Relaxed structures from a DFT study of the fcc Ir(111) / about 10 Å of melt-quenched Ta2N / fcc Ir(111) junction

They can include metastable forms and reference structures, such as a clean host or a free molecule. Learned potentials proposed many of the starting structures, and made any amorphous part.

One of the parted halves (Ir72N19Ta38), relaxed in r2SCAN with the first 24 atoms held:
129
Lattice="9.4182 0 0 -4.7091 8.1564 0 0 0 44" pbc="T T F"
Ir 0.757 0.882 35.137
Ir 5.467 0.882 35.137
Ir 3.112 2.242 35.137
Ir 7.821 2.242 35.137
Ir 0.757 3.601 35.137
Ir 5.467 3.601 35.137
Ir -1.597 4.961 35.137
Ir 3.112 4.961 35.137
Ir 0.757 6.32 35.137
Ir 5.467 6.32 35.137
Ir -1.597 7.679 35.137
Ir 3.112 7.679 35.137
Ir 2.327 0.882 37.357
Ir 7.036 0.882 37.357
Ir -0.027 2.242 37.357
Ir 4.682 2.242 37.357
Ir 2.327 3.601 37.357
Ir 7.036 3.601 37.357
Ir -0.027 4.961 37.357
Ir 4.682 4.961 37.357
Ir -2.382 6.32 37.357
Ir 2.327 6.32 37.357
Ir -0.027 7.679 37.357
Ir 4.682 7.679 37.357
Ir 4.075 6.806 15.033
Ir 4.079 4.243 15.218
Ir -0.524 4.222 15.43
Ir -0.67 6.837 15.418
Ir 6.579 0.169 15.516
Ir 1.706 5.589 15.498
Ir 1.654 0.153 15.605
Ir 1.824 2.842 15.647
Ir 6.327 2.846 15.613
Ir -2.961 5.558 15.581
Ir -0.623 1.584 15.872
Ir 4.138 1.209 16.229
Ta 4.152 7.304 17.315
Ta 4.204 3.61 17.538
Ta 0.877 7.125 17.53
Ta -1.708 4.131 17.582
Ta -2.126 7.093 17.619
Ta 1.079 4.259 17.702
Ta 6.693 1.562 17.797
Ta 1.192 1.498 17.881
N 4.149 5.55 18.279
N 2.73 2.724 18.639
N 2.674 7.831 18.646
N 5.982 3.478 18.721
Ta 3.971 0.92 18.992
Ta 5.812 5.432 19.405
Ta 2.553 5.78 19.514
N 0.615 1.582 19.924
N 0.98 4.472 19.902
Ta -0.436 6.14 19.87
Ta -0.649 3.119 20.035
Ta 6.655 0.271 20.462
Ta 5.504 2.77 20.616
Ta 2.27 2.903 20.641
Ta 1.609 0.001 20.663
N 7.392 2.085 21.151
N 5.344 6.438 21.215
Ta 4.112 4.861 21.763
Ta 4.089 0.14 21.852
Ta -2.213 5.439 21.889
N 2.328 1.428 22.063
Ta 1.817 6.548 22.366
N 3.092 8.019 22.438
N -0.246 6.173 22.465
N 2.183 4.312 22.622
N -1.65 3.809 22.986
Ta 7.952 1.718 23.226
Ta 4.778 7.064 23.236
Ta 3.508 2.598 23.393
Ta 0.207 4.33 23.512
Ta 1.274 1.208 23.777
Ta 5.912 3.929 23.885
Ta -1.783 7.009 24.125
Ta 5.438 0.99 24.488
Ta 3.082 5.053 24.568
N -0.163 2.437 24.966
N 1.07 5.064 25.249
N 7.293 0.814 25.299
N 4.081 6.711 25.289
N -0.098 7.515 25.419
Ta 9.16 0.391 26.059
Ta 7.457 2.875 26.128
Ta 5.859 5.721 26.096
Ta 4.452 3.033 26.225
Ta 1.449 3.113 26.226
Ta 1.945 7.096 26.155
Ta 3.041 0.574 26.297
Ta -0.541 5.686 26.323
N 3.089 4.486 26.518
Ir 5.441 0.919 28.271
Ir 0.809 0.932 28.355
Ir 5.538 3.638 28.444
Ir 3.116 7.707 28.418
Ir 3.102 2.223 28.477
Ir 7.845 2.193 28.503
Ir 0.672 3.636 28.531
Ir 3.096 4.936 28.489
Ir -1.678 4.95 28.457
Ir 0.787 6.378 28.48
Ir 5.435 6.382 28.491
Ir -1.565 7.6 28.538
Ir 7.025 0.864 30.7
Ir -0.008 2.233 30.732
Ir 4.69 2.251 30.678
Ir 2.312 3.598 30.712
Ir 4.68 4.967 30.69
Ir -2.403 6.293 30.749
Ir 2.351 6.31 30.71
Ir -0.01 7.695 30.705
Ir 4.688 7.71 30.729
Ir 2.345 0.862 30.75
Ir 7.059 3.563 30.76
Ir -0.04 4.981 30.752
Ir 3.907 0.888 32.941
Ir 8.597 0.887 32.94
Ir 1.554 2.242 32.945
Ir 6.249 2.235 32.943
Ir 3.901 3.598 32.924
Ir 6.242 4.95 32.945
Ir 1.542 4.963 32.937
Ir -0.815 6.335 32.942
Ir 3.902 6.327 32.936
Ir -3.161 7.68 32.947
Ir 1.545 7.678 32.944
Ir -0.807 3.599 32.95
